Relaxed point defects in GaIn4As4Sb (I-4)

Each is one defect in a periodic cell, named by the atoms that it adds and removes. Nearby atoms may have rearranged, and its site needn't be the most stable one. Unless it was free, the lattice is the bulk crystal's, which may come from another functional.

In in place of one As atom (As19Ga5In21Sb5, charge -1, atomic moments summing to 0.5 μB), relaxed in r2SCAN:
50
Lattice="0 9.6468 0 -9.6468 0 0 -4.8234 4.8234 15.2703" pbc="T T T"
In -7.414 3.812 0.074
In -2.031 5.766 0.083
In -8.726 1.778 1.326
As -0.933 7.793 1.376
Sb -4.848 9.685 1.536
As -3.018 3.878 1.632
As -6.593 5.801 1.601
In -8.633 6.885 2.927
In -1.029 2.724 3.029
Ga -4.804 4.869 3.038
In -2.766 8.645 3.102
In -6.831 1.133 3.254
As -3.871 6.653 4.483
As -5.646 3.081 4.555
Sb -9.641 4.838 4.564
As -7.797 8.729 4.656
As -1.833 10.52 4.727
In -5.828 7.573 6.007
In -3.776 2.039 6.077
Ga -9.617 9.62 6.091
In -7.593 3.836 6.186
In -2.01 5.846 6.194
As -10.514 7.824 7.546
As -8.713 11.454 7.505
Sb -4.801 9.611 7.624
As -2.978 3.923 7.736
As -6.601 5.725 7.74
In -10.642 12.4 9.046
In -8.592 6.857 9.078
Ga -4.798 4.812 9.175
In -12.4 8.593 9.234
In -6.839 10.655 9.199
Sb -9.653 4.804 10.649
As -3.89 6.624 10.606
As -5.713 12.627 10.566
As -7.769 8.738 10.745
As -11.417 10.516 10.734
In -5.815 7.596 12.145
In -13.436 11.604 12.069
Ga -9.583 9.636 12.159
In -7.622 13.405 12.237
In -11.671 5.809 12.309
As -10.472 7.838 13.564
As -8.71 11.43 13.635
As -6.68 5.672 13.745
As -12.654 13.47 13.749
Sb -4.754 9.608 13.77
Ga -4.86 14.394 15.148
In -8.606 6.846 15.161
In -10.634 12.462 15.152

Ga in place of one Sb atom (As20Ga6In20Sb4, charge +2, atomic moments summing to 1.1 μB), relaxed in r2SCAN:
50
Lattice="0 9.6468 0 -9.6468 0 0 -4.8234 4.8234 15.2703" pbc="T T T"
In -7.588 3.804 0.067
In -2.057 5.875 0.061
As -8.745 1.832 1.419
As -0.928 7.851 1.427
Sb -4.838 9.654 1.521
As -3.019 3.948 1.593
As -6.65 5.727 1.612
In -1.01 2.855 2.954
Ga -4.827 4.82 3.044
In -8.663 6.822 2.956
In -6.891 1.008 3.126
In -2.772 8.669 3.132
As -5.821 3.045 4.472
Ga -9.641 4.82 4.533
As -3.852 6.622 4.457
As -7.839 8.695 4.654
As -1.823 10.624 4.659
In -3.853 2.062 6.015
In -5.82 7.573 6.015
Ga -9.654 9.646 6.081
In -7.68 3.852 6.205
In -2.003 5.817 6.204
As -10.543 7.833 7.513
As -8.749 11.456 7.502
Sb -4.828 9.64 7.597
As -3.005 3.902 7.707
As -6.648 5.73 7.718
In -8.621 6.89 9.084
In -10.665 12.393 9.067
Ga -4.814 4.818 9.172
In -12.444 8.612 9.237
In -6.844 10.674 9.232
As -3.92 6.635 10.587
As -5.735 12.655 10.588
Sb -9.655 4.816 10.651
As -7.826 8.762 10.762
As -11.469 10.537 10.765
In -5.841 7.614 12.124
In -13.453 11.682 12.124
Ga -9.641 9.647 12.2
In -11.666 5.842 12.29
In -7.612 13.459 12.288
As -10.546 7.84 13.638
As -8.765 11.472 13.632
Sb -4.833 9.654 13.741
As -6.644 5.734 13.814
As -12.665 13.575 13.811
In -8.616 6.855 15.176
In -10.686 12.446 15.172
Ga -4.83 4.834 15.25

Ga in place of one Sb atom (As20Ga6In20Sb4, charge +1, atomic moments summing to 1.6 μB), relaxed in r2SCAN:
50
Lattice="0 9.6468 0 -9.6468 0 0 -4.8234 4.8234 15.2703" pbc="T T T"
In -7.598 3.805 0.064
In -2.057 5.866 0.062
As -8.743 1.834 1.434
As -0.922 7.842 1.431
Sb -4.833 9.649 1.512
As -3.009 3.946 1.607
As -6.659 5.715 1.624
In -1.003 2.858 2.977
Ga -4.828 4.823 3.049
In -8.678 6.812 2.976
In -6.879 1 3.126
In -2.78 8.664 3.13
As -5.768 3.016 4.473
As -3.895 6.642 4.469
Ga -9.643 4.821 4.581
As -7.849 8.697 4.663
As -1.808 10.609 4.668
In -3.827 2.056 6.021
In -5.842 7.586 6.023
In -7.677 3.845 6.132
In -1.996 5.817 6.132
Ga -9.65 9.651 6.096
As -10.544 7.824 7.51
As -8.742 11.468 7.508
Sb -4.829 9.646 7.614
As -2.996 3.92 7.7
As -6.654 5.718 7.704
Ga -4.817 4.827 9.144
In -8.623 6.877 9.067
In -10.665 12.414 9.057
In -12.436 8.609 9.227
In -6.858 10.686 9.233
As -3.921 6.635 10.588
As -5.731 12.67 10.585
Sb -9.653 4.822 10.665
As -7.83 8.753 10.756
As -11.464 10.546 10.757
In -5.848 7.613 12.118
In -13.457 11.687 12.113
Ga -9.646 9.647 12.193
In -11.678 5.844 12.291
In -7.615 13.461 12.292
As -10.543 7.841 13.641
As -8.764 11.467 13.637
Sb -4.832 9.656 13.734
As -6.639 5.736 13.822
As -12.667 13.571 13.819
In -8.618 6.863 15.181
In -10.693 12.431 15.179
Ga -4.83 4.837 15.264

Ga in place of one As atom (As19Ga6In20Sb5, charge +2), relaxed in r2SCAN:
50
Lattice="0 9.6468 0 -9.6468 0 0 -4.8234 4.8234 15.2703" pbc="T T T"
In -2.056 5.778 0.06
In -7.409 3.794 0.174
Ga -8.712 1.795 1.276
As -0.965 7.775 1.425
Sb -4.809 9.67 1.474
As -3.02 3.884 1.606
As -6.578 5.8 1.62
In -8.613 6.896 2.935
In -1.089 2.701 2.978
Ga -4.797 4.865 3.066
In -2.798 8.607 3.144
In -6.738 1.118 3.16
As -5.687 3.08 4.52
Sb -9.599 4.797 4.494
As -3.881 6.639 4.504
As -7.805 8.803 4.592
As -1.803 10.504 4.681
In -3.773 2.04 6.033
In -5.83 7.61 5.995
Ga -9.595 9.637 6.096
In -7.605 3.824 6.207
In -2.005 5.814 6.178
As -10.473 7.808 7.508
As -8.701 11.451 7.529
Sb -4.78 9.628 7.606
As -2.951 3.903 7.715
As -6.601 5.74 7.71
Ga -4.783 4.797 9.142
In -8.576 6.841 9.084
In -10.625 12.383 9.071
In -12.381 8.578 9.207
In -6.813 10.655 9.223
As -3.88 6.617 10.57
As -5.682 12.63 10.598
Sb -9.655 4.815 10.676
As -7.78 8.74 10.754
As -11.44 10.526 10.76
In -5.794 7.599 12.092
Ga -9.593 9.632 12.169
In -13.437 11.601 12.156
In -7.593 13.403 12.243
In -11.692 5.815 12.316
As -10.534 7.848 13.592
As -8.723 11.444 13.623
As -6.668 5.726 13.756
Sb -4.772 9.551 13.829
As -12.704 13.57 13.876
In -8.62 6.871 15.122
In -10.647 12.444 15.139
Ga -4.99 14.394 15.262

Ga in place of one As atom (As19Ga6In20Sb5, charge +1, atomic moments summing to 0.6 μB), relaxed in r2SCAN:
50
Lattice="0 9.6468 0 -9.6468 0 0 -4.8234 4.8234 15.2703" pbc="T T T"
In -2.042 5.782 0.08
In -7.406 3.761 0.171
Ga -8.741 1.785 1.275
As -0.957 7.805 1.403
Sb -4.845 9.681 1.485
As -2.989 3.871 1.619
As -6.58 5.783 1.617
In -8.625 6.893 2.926
In -1.003 2.692 2.984
Ga -4.777 4.864 3.056
In -2.794 8.634 3.129
In -6.785 1.161 3.164
As -5.688 3.094 4.528
Sb -9.621 4.822 4.523
As -3.878 6.653 4.492
As -7.817 8.803 4.584
As -1.82 10.524 4.691
In -3.785 2.04 6.045
In -5.837 7.609 5.985
Ga -9.612 9.63 6.087
In -7.61 3.842 6.208
In -2.011 5.828 6.187
As -10.492 7.815 7.521
As -8.711 11.451 7.514
Sb -4.793 9.62 7.61
As -2.971 3.909 7.72
As -6.599 5.745 7.72
In -8.584 6.85 9.084
In -10.637 12.385 9.059
Ga -4.789 4.801 9.163
In -12.387 8.583 9.22
In -6.83 10.654 9.213
As -3.881 6.617 10.589
As -5.695 12.616 10.592
Sb -9.649 4.804 10.66
As -7.78 8.738 10.756
As -11.433 10.517 10.754
In -5.804 7.593 12.115
In -13.432 11.593 12.139
Ga -9.594 9.632 12.175
In -7.601 13.399 12.245
In -11.676 5.801 12.313
As -10.515 7.835 13.593
As -8.713 11.433 13.631
As -6.664 5.697 13.755
Sb -4.764 9.546 13.833
As -12.682 13.521 13.824
In -8.601 6.861 15.134
In -10.646 12.435 15.142
Ga -4.911 14.429 15.234

Sb in place of one In atom (As20Ga5In19Sb6, charge -2), relaxed in r2SCAN:
50
Lattice="0 9.6468 0 -9.6468 0 0 -4.8234 4.8234 15.2703" pbc="T T T"
In -7.559 3.838 0.068
In -2.053 5.838 0.064
As -8.767 1.866 1.368
As -0.888 7.835 1.394
As -3.015 3.885 1.568
Sb -4.864 9.649 1.551
As -6.639 5.746 1.66
In -1.021 2.817 2.97
In -8.618 6.931 3.037
In -6.901 1.169 3.108
Ga -4.769 4.833 3.057
In -2.726 8.672 3.101
As -3.678 6.573 4.389
As -5.741 3.083 4.534
Sb -9.602 4.826 4.606
As -7.997 8.968 4.588
As -1.89 10.618 4.675
Sb -6.15 7.037 5.496
In -3.922 1.94 6.1
Ga -9.744 9.711 6.112
In -7.64 3.744 6.28
In -1.983 5.792 6.256
Sb -4.998 9.304 7.336
As -10.561 7.862 7.551
As -8.765 11.406 7.613
As -3.037 3.861 7.743
As -6.641 5.626 7.837
In -8.619 6.893 9.08
In -2.92 8.695 9.126
In -6.729 10.555 9.148
In -10.685 12.409 9.109
Ga -4.783 4.788 9.24
As -3.909 6.664 10.593
As -5.719 12.583 10.579
Sb -9.664 4.836 10.675
As -7.822 8.752 10.786
As -11.496 10.515 10.762
In -5.853 7.585 12.131
In -13.45 11.663 12.132
Ga -9.664 9.632 12.19
In -11.693 5.848 12.29
In -7.603 13.407 12.25
As -10.526 7.814 13.635
As -8.763 11.441 13.628
Sb -4.82 9.631 13.74
As -6.631 5.682 13.8
As -12.635 13.548 13.813
Ga -14.448 4.817 15.243
In -8.6 6.808 15.171
In -10.666 12.408 15.201

Sb in place of one In atom (As20Ga5In19Sb6, charge -4), loosely relaxed in r2SCAN:
50
Lattice="0 9.6468 0 -9.6468 0 0 -4.8234 4.8234 15.2703" pbc="T T T"
Ga -9.565 9.618 0.011
In -7.591 3.802 0.122
In -2.077 5.843 0.302
As -8.771 1.844 1.466
As -0.991 8.007 1.493
Sb -4.921 9.679 1.516
As -3.173 3.771 1.561
As -6.792 5.766 1.71
In -1.101 2.867 2.986
In -8.751 7.002 3.124
In -6.958 10.657 3.224
Ga -5.037 5.07 3.326
As -2.811 6.019 3.428
In -3.093 8.651 3.376
As -5.733 3.015 4.547
Sb -9.658 4.844 4.74
As -1.881 10.613 4.715
As -7.728 8.746 4.867
Sb -4.905 7.151 5.342
Ga -9.66 9.712 6.079
In -3.876 1.986 6.155
In -2.324 5.991 6.176
In -7.53 3.893 6.272
Sb -5.012 9.455 7.519
As -10.603 7.901 7.555
As -8.762 11.531 7.581
As -6.552 5.933 7.655
As -3.069 3.941 7.771
In -8.618 6.889 9.006
In -10.704 12.454 9.09
Ga -4.922 4.871 9.16
In -12.535 8.732 9.184
In -6.849 10.672 9.217
As -3.925 6.682 10.596
As -5.749 12.657 10.606
Sb -9.633 4.853 10.684
As -7.88 8.759 10.785
As -11.49 10.573 10.812
In -5.862 7.65 12.123
In -13.483 11.698 12.167
In -11.694 5.876 12.269
Ga -9.676 9.637 12.257
In -7.63 13.391 12.307
As -6.54 5.652 13.74
As -10.538 7.801 13.682
As -8.742 11.428 13.731
Sb -4.866 9.671 13.82
As -12.593 13.573 13.814
In -8.497 6.734 15.096
In -10.692 12.382 15.263

Sb in place of one In atom (As20Ga5In19Sb6, charge -1, atomic moments summing to 0.5 μB), relaxed in r2SCAN:
50
Lattice="0 9.6468 0 -9.6468 0 0 -4.8234 4.8234 15.2703" pbc="T T T"
In -7.581 3.848 0.081
In -2.058 5.839 0.057
As -8.77 1.856 1.373
As -0.91 7.843 1.385
As -3.003 3.886 1.565
Sb -4.855 9.66 1.551
As -6.638 5.758 1.655
In -1.016 2.817 2.969
Ga -4.764 4.832 3.034
In -8.644 6.943 3.003
In -6.903 1.158 3.106
In -2.738 8.673 3.106
As -3.677 6.57 4.401
As -5.734 3.081 4.513
Sb -9.591 4.827 4.596
As -7.963 8.939 4.606
As -1.879 10.614 4.667
Sb -6.124 7.037 5.544
In -3.917 1.948 6.065
Ga -9.739 9.705 6.102
In -1.974 5.773 6.248
In -7.62 3.762 6.271
Sb -4.976 9.35 7.383
As -10.562 7.847 7.542
As -8.771 11.423 7.593
As -3.04 3.85 7.733
As -6.639 5.638 7.864
In -8.637 6.894 9.091
In -2.896 8.657 9.141
In -6.781 10.564 9.15
In -10.692 12.408 9.104
Ga -4.778 4.775 9.243
As -3.899 6.642 10.603
As -5.716 12.57 10.575
Sb -9.662 4.824 10.68
As -7.821 8.744 10.788
As -11.499 10.509 10.756
In -5.847 7.578 12.126
In -13.45 11.659 12.135
Ga -9.665 9.635 12.192
In -7.601 13.404 12.248
In -11.684 5.849 12.306
As -8.767 11.452 13.631
As -10.542 7.831 13.654
Sb -4.827 9.63 13.742
As -6.637 5.684 13.795
As -12.644 13.549 13.814
Ga -14.455 4.821 15.235
In -8.611 6.818 15.163
In -10.668 12.426 15.199

Sb in place of one In atom (As20Ga5In19Sb6, charge -3, atomic moments summing to 0.5 μB), loosely relaxed in r2SCAN:
50
Lattice="0 9.6468 0 -9.6468 0 0 -4.8234 4.8234 15.2703" pbc="T T T"
In -7.624 3.818 0.124
In -2.082 5.863 0.264
As -0.883 7.963 1.424
As -8.779 1.855 1.472
As -3.123 3.791 1.54
Sb -4.973 9.698 1.555
As -6.788 5.776 1.694
In -1.08 2.887 3
Ga -4.92 4.929 3.071
In -2.855 8.75 3.097
In -8.716 6.999 3.158
In -6.999 1.042 3.274
As -2.911 6.193 3.532
As -5.742 3.063 4.523
Sb -9.703 4.873 4.746
As -1.895 10.632 4.687
As -7.747 8.76 4.891
Sb -5.016 6.917 5.679
Ga -9.685 9.715 6.049
In -3.898 1.996 6.111
In -7.58 3.868 6.249
In -2.322 5.995 6.258
Sb -4.976 9.435 7.487
As -10.595 7.92 7.562
As -8.77 11.506 7.567
As -6.571 5.821 7.736
As -3.047 3.884 7.781
In -8.625 6.935 9.019
In -10.687 12.425 9.111
Ga -4.859 4.814 9.203
In -12.521 8.726 9.198
In -6.858 10.634 9.19
As -3.92 6.672 10.601
As -5.749 12.617 10.604
Sb -9.618 4.858 10.66
As -7.871 8.765 10.804
As -11.484 10.564 10.83
In -5.857 7.636 12.128
In -13.477 11.695 12.172
In -11.669 5.881 12.261
Ga -9.669 9.655 12.268
In -7.621 13.404 12.296
As -10.563 7.83 13.685
As -8.755 11.46 13.731
As -6.597 5.684 13.774
Sb -4.877 9.669 13.807
As -12.607 13.594 13.803
In -8.593 6.742 15.121
Ga -14.4 4.854 15.245
In -10.708 12.41 15.257

Sb in place of one Ga atom (As20Ga4In20Sb6, charge -2), loosely relaxed in r2SCAN:
50
Lattice="0 9.6468 0 -9.6468 0 0 -4.8234 4.8234 15.2703" pbc="T T T"
In -7.51 3.914 0.171
In -1.913 5.827 0.193
As -0.922 7.956 1.382
As -8.665 1.973 1.54
As -3.026 3.905 1.648
Sb -4.822 9.607 1.557
As -6.648 5.815 1.746
In -1.061 2.752 3.016
In -8.775 6.917 2.976
Ga -4.839 4.804 3.101
In -6.848 1.007 3.177
In -2.767 8.502 3.155
As -5.733 2.995 4.534
Sb -9.67 4.812 4.588
As -3.968 6.604 4.562
As -7.866 8.745 4.697
As -1.859 10.504 4.678
In -3.808 2.031 6.051
In -5.892 7.607 6.054
Ga -9.674 9.671 6.127
In -7.634 3.8 6.201
In -2.071 5.798 6.211
As -10.513 7.78 7.491
Sb -4.832 9.642 7.647
As -8.788 11.491 7.576
As -6.622 5.696 7.72
As -3 3.875 7.769
In -8.646 6.745 9.08
Ga -4.83 4.784 9.175
In -12.365 8.582 9.172
In -6.88 10.698 9.235
In -10.655 12.465 9.216
As -4.038 6.699 10.513
As -5.797 12.67 10.641
As -7.949 8.782 10.676
Sb -9.895 4.981 10.819
As -11.515 10.475 10.76
In -6.019 7.643 12.027
In -3.909 11.542 12.143
Ga -9.662 9.694 12.233
In -7.785 13.469 12.256
In -12.17 6.143 12.612
As -11.788 13.142 13.114
As -6.746 5.766 13.716
As -10.506 7.907 13.712
As -8.565 11.375 13.693
Sb -4.823 9.498 13.783
Sb -13.873 5.106 14.675
In -8.633 6.837 15.219
In -10.539 12.306 15.21

Sb in place of one Ga atom (As20Ga4In20Sb6, charge -4), loosely relaxed in r2SCAN:
50
Lattice="0 9.6468 0 -9.6468 0 0 -4.8234 4.8234 15.2703" pbc="T T T"
In -7.698 3.666 0.098
In -2.035 5.819 0.138
Sb -9.225 0.969 0.612
As -0.901 7.879 1.347
As -6.618 5.793 1.487
Sb -4.777 9.635 1.499
As -3.066 3.86 1.589
In -1.068 2.458 2.707
As -8.121 3.063 2.661
In -7.19 10.289 2.776
In -8.779 6.624 2.885
Ga -4.911 4.766 3.021
In -2.75 8.489 3.105
As -5.71 2.853 4.404
As -3.971 6.578 4.492
Sb -9.911 4.695 4.613
As -7.942 8.547 4.624
As -1.85 10.47 4.671
In -3.72 2.236 5.977
In -7.613 3.815 6.018
In -5.864 7.639 5.975
Ga -9.639 9.644 6.059
In -2.046 5.977 6.257
Sb -4.78 9.706 7.54
As -8.706 11.461 7.485
As -10.562 7.919 7.613
As -6.625 5.708 7.657
As -2.937 3.984 7.793
In -8.619 6.81 9.031
In -10.63 12.369 9.059
Ga -4.843 4.791 9.151
In -6.841 10.622 9.188
In -12.504 8.617 9.263
As -3.957 6.604 10.601
As -5.718 12.599 10.568
Sb -9.639 4.777 10.652
As -7.828 8.696 10.72
As -11.473 10.517 10.757
In -5.927 7.509 12.164
Ga -9.653 9.581 12.184
In -13.398 11.688 12.17
In -11.71 5.726 12.288
In -7.59 13.422 12.282
As -10.616 7.783 13.598
As -8.705 11.384 13.605
Sb -4.869 9.599 13.697
As -6.611 5.639 13.869
As -12.726 13.563 13.87
In -8.638 6.843 15.083
In -10.624 12.485 15.074

Sb in place of one Ga atom (As20Ga4In20Sb6, charge -6), loosely relaxed in r2SCAN:
50
Lattice="0 9.6468 0 -9.6468 0 0 -4.8234 4.8234 15.2703" pbc="T T T"
In -3.939 2.203 0.155
In -2.047 5.854 0.162
Sb -0.774 0.568 0.408
As -7.855 0.963 0.419
In -8.058 3.679 0.591
As -6.641 5.793 1.642
As -0.935 7.831 1.637
Sb -4.945 9.726 1.737
As -2.926 4.013 1.827
In -10.088 2.61 2.602
In -7.453 1.362 3.128
Ga -4.824 4.945 3.088
In -8.56 6.905 3.097
In -2.821 8.714 3.246
As -5.718 3.065 4.468
Sb -9.751 4.787 4.545
As -3.912 6.698 4.6
As -1.726 10.697 4.624
As -7.79 8.834 4.724
In -3.79 2.049 5.942
In -7.617 3.907 6.117
In -5.891 7.581 6.085
Ga -9.68 9.653 6.079
In -2.008 5.843 6.238
As -8.754 11.523 7.467
As -10.559 7.851 7.581
Sb -4.796 9.658 7.646
As -3.076 3.902 7.73
As -6.633 5.714 7.825
In -10.702 12.418 9.023
In -8.643 6.871 9.155
In -6.896 10.738 9.17
Ga -4.824 4.786 9.264
In -12.459 8.525 9.305
As -5.602 12.539 10.632
Sb -9.667 4.756 10.671
As -7.756 8.818 10.728
As -11.325 10.42 10.689
As -3.856 6.546 10.754
In -13.207 11.522 12.13
In -5.85 7.592 12.182
Ga -9.574 9.532 12.293
In -7.508 13.382 12.286
In -11.548 5.82 12.548
As -7.816 6.178 13.101
As -8.676 11.435 13.659
Sb -4.831 9.626 13.794
As -12.618 13.416 13.817
As -10.776 8.036 13.851
In -10.572 12.498 15.202

Sb in place of one Ga atom (As20Ga4In20Sb6, charge -1, atomic moments summing to 0.5 μB), relaxed in r2SCAN:
50
Lattice="0 9.6468 0 -9.6468 0 0 -4.8234 4.8234 15.2703" pbc="T T T"
In -7.559 3.918 0.174
In -1.929 5.875 0.178
As -0.843 8.03 1.267
As -3.016 3.926 1.635
Sb -4.82 9.641 1.559
As -8.625 2.049 1.711
As -6.596 5.809 1.711
In -8.722 6.952 2.892
In -1.089 2.81 3.079
Ga -4.808 4.816 3.102
In -2.7 8.563 3.07
In -6.803 10.636 3.263
As -3.909 6.647 4.502
As -5.692 3.012 4.555
Sb -9.647 4.889 4.574
As -7.855 8.709 4.709
As -1.843 10.508 4.688
In -5.85 7.58 6.026
In -3.798 2.004 6.073
Ga -9.664 9.653 6.122
In -7.626 3.816 6.173
In -2.052 5.836 6.197
As -10.565 7.819 7.54
As -8.769 11.485 7.53
As -3.011 3.898 7.732
As -6.628 5.7 7.725
Sb -4.837 9.608 7.663
In -8.635 6.83 9.04
In -10.689 12.417 9.103
Ga -4.826 4.786 9.171
In -6.892 10.689 9.212
In -12.431 8.556 9.259
As -3.971 6.597 10.616
As -5.746 12.628 10.613
Sb -9.714 4.847 10.674
As -7.912 8.767 10.692
As -11.47 10.492 10.756
In -5.997 7.577 12.042
In -3.865 11.48 12.103
Ga -9.677 9.595 12.226
In -7.713 13.364 12.247
In -11.789 5.793 12.38
As -6.928 5.763 13.69
As -10.623 7.829 13.674
As -8.631 11.334 13.66
As -12.412 13.227 13.701
Sb -4.867 9.484 13.775
Sb -14.057 5.5 14.719
In -8.729 6.907 15.228
In -10.482 12.336 15.216

Sb in place of one Ga atom (As20Ga4In20Sb6, charge -3, atomic moments summing to 0.5 μB), loosely relaxed in r2SCAN:
50
Lattice="0 9.6468 0 -9.6468 0 0 -4.8234 4.8234 15.2703" pbc="T T T"
In -7.689 3.676 0.035
In -2.027 5.839 0.114
Sb -9.018 0.833 0.682
As -0.865 7.879 1.35
As -3.094 3.865 1.536
As -6.598 5.758 1.491
Sb -4.754 9.647 1.518
As -8.28 3.168 2.59
In -1.161 2.508 2.73
In -8.724 6.672 2.885
In -7.067 10.44 2.922
Ga -4.891 4.755 3.021
In -2.731 8.486 3.093
As -5.7 2.868 4.433
As -3.958 6.57 4.476
Sb -9.829 4.717 4.609
As -7.902 8.586 4.628
As -1.842 10.46 4.665
In -3.747 2.125 5.991
In -5.858 7.613 5.984
In -7.6 3.794 6.068
Ga -9.628 9.627 6.062
In -2.087 5.896 6.249
As -8.72 11.445 7.495
As -10.59 7.875 7.564
Sb -4.799 9.665 7.574
As -6.632 5.701 7.67
As -2.985 3.922 7.766
In -8.64 6.824 9.012
In -10.655 12.359 9.052
Ga -4.85 4.789 9.154
In -6.852 10.635 9.205
In -12.486 8.61 9.27
Sb -9.669 4.785 10.619
As -3.97 6.606 10.593
As -5.755 12.625 10.583
As -7.855 8.706 10.707
As -11.503 10.536 10.776
In -5.964 7.497 12.139
Ga -9.662 9.606 12.176
In -13.463 11.705 12.182
In -11.718 5.743 12.263
In -7.635 13.477 12.286
As -10.599 7.785 13.569
As -8.706 11.409 13.599
Sb -4.884 9.581 13.686
As -6.577 5.632 13.868
As -12.686 13.578 13.893
In -8.633 6.807 15.037
In -10.598 12.482 15.108

As in place of one In atom (As21Ga5In19Sb5, charge -2), relaxed in r2SCAN:
50
Lattice="0 9.6468 0 -9.6468 0 0 -4.8234 4.8234 15.2703" pbc="T T T"
In -7.629 3.799 0.122
In -2.039 5.857 0.177
As -0.904 7.919 1.424
As -8.807 1.846 1.457
As -3.073 3.838 1.528
Sb -4.951 9.69 1.528
As -6.797 5.76 1.675
In -1.053 2.927 3.02
Ga -4.909 4.842 2.965
In -2.869 8.694 3.09
In -8.732 6.978 3.16
In -7.019 10.637 3.225
As -3.125 6.22 3.822
As -5.741 3.018 4.451
As -1.869 10.608 4.629
Sb -9.774 4.925 4.784
As -7.72 8.73 4.872
In -3.87 1.992 6.011
Ga -9.653 9.713 5.991
In -7.56 3.925 6.134
As -5.005 7.149 6.285
In -2.447 6.05 6.405
As -10.559 7.937 7.544
As -8.731 11.534 7.49
Sb -4.856 9.492 7.591
As -3.056 3.826 7.767
As -6.5 5.785 7.774
In -8.605 6.924 8.982
In -10.641 12.423 9.064
Ga -4.817 4.747 9.242
In -6.927 10.599 9.162
In -12.414 8.691 9.271
Sb -9.606 4.858 10.626
As -3.886 6.633 10.6
As -5.748 12.544 10.584
As -7.843 8.728 10.787
As -11.437 10.589 10.821
In -5.831 7.597 12.118
In -13.457 11.679 12.163
In -11.647 5.855 12.278
Ga -9.645 9.639 12.251
In -7.627 13.384 12.266
As -10.56 7.831 13.677
As -8.753 11.448 13.703
As -6.621 5.67 13.761
Sb -4.848 9.637 13.767
As -12.621 13.575 13.81
In -8.598 6.775 15.126
Ga -14.443 4.836 15.247
In -10.703 12.394 15.245

As in place of one In atom (As21Ga5In19Sb5, charge -4), loosely relaxed in r2SCAN:
50
Lattice="0 9.6468 0 -9.6468 0 0 -4.8234 4.8234 15.2703" pbc="T T T"
In -5.908 7.527 0.022
In -7.693 3.782 0.093
Ga -9.636 9.623 0.063
In -2.161 5.858 0.363
As -3.102 3.614 1.432
As -8.801 1.837 1.498
As -1.014 7.972 1.551
Sb -4.949 9.621 1.59
As -6.852 5.692 1.676
Ga -4.971 4.593 2.85
In -1.105 2.876 3.033
In -8.739 7.017 3.152
In -7.012 10.618 3.27
In -3.026 8.691 3.421
As -3.151 5.945 3.451
As -5.787 2.975 4.53
Sb -9.745 4.915 4.726
As -1.813 10.657 4.757
As -7.677 8.696 4.914
As -4.323 7.334 5.356
Ga -9.58 9.727 6.103
In -3.871 1.997 6.154
In -7.553 4.014 6.259
In -2.204 6.089 6.324
Sb -4.968 9.38 7.453
As -6.447 6.027 7.602
As -8.698 11.579 7.573
As -10.472 7.967 7.673
As -3.056 3.963 7.774
In -8.493 6.876 9.045
In -10.678 12.466 9.077
Ga -4.93 4.885 9.16
In -12.512 8.753 9.197
In -6.776 10.645 9.179
As -3.933 6.697 10.609
As -5.731 12.648 10.602
Sb -9.633 4.868 10.694
As -7.848 8.781 10.805
As -11.484 10.599 10.829
In -5.866 7.657 12.152
In -13.485 11.704 12.193
In -11.725 5.853 12.276
Ga -9.671 9.628 12.255
In -7.638 13.357 12.288
As -6.579 5.636 13.744
As -10.598 7.807 13.675
As -8.775 11.425 13.749
Sb -4.937 9.701 13.834
As -12.638 13.579 13.868
In -8.636 6.601 15.034

As in place of one In atom (As21Ga5In19Sb5, charge -1, atomic moments summing to 0.5 μB), loosely relaxed in r2SCAN:
50
Lattice="0 9.6468 0 -9.6468 0 0 -4.8234 4.8234 15.2703" pbc="T T T"
In -7.623 3.799 0.113
In -2.037 5.865 0.091
As -8.758 1.804 1.441
As -0.873 7.849 1.433
Sb -4.875 9.676 1.525
As -3.03 3.918 1.576
As -6.702 5.752 1.626
In -1.035 2.819 2.953
Ga -4.865 4.815 2.991
In -8.596 7 3.087
In -2.786 8.668 3.079
In -6.95 10.6 3.204
As -5.73 3.003 4.445
As -3.842 6.598 4.356
Sb -9.638 4.853 4.574
As -1.806 10.568 4.632
As -7.641 8.699 4.855
In -3.813 2.012 5.969
Ga -9.578 9.65 6.003
In -7.571 3.844 6.149
In -2.07 5.833 6.21
As -4.871 7.101 6.67
As -10.594 7.897 7.491
As -8.767 11.509 7.498
Sb -4.942 9.641 7.583
As -3.057 3.869 7.718
As -6.642 5.719 7.799
In -8.69 6.941 9.02
In -10.694 12.421 9.049
Ga -4.853 4.768 9.206
In -12.499 8.686 9.185
In -6.96 10.678 9.238
Sb -9.644 4.84 10.631
As -3.917 6.64 10.562
As -5.735 12.59 10.626
As -7.854 8.735 10.787
As -11.456 10.554 10.775
In -5.841 7.588 12.107
Ga -9.662 9.648 12.227
In -13.436 11.662 12.151
In -11.687 5.85 12.262
In -7.628 13.445 12.278
As -10.58 7.838 13.652
Sb -4.834 9.625 13.749
As -8.757 11.468 13.66
As -6.653 5.721 13.809
As -12.651 13.573 13.81
Ga -4.827 4.83 15.25
In -8.643 6.855 15.164
In -10.683 12.429 15.202
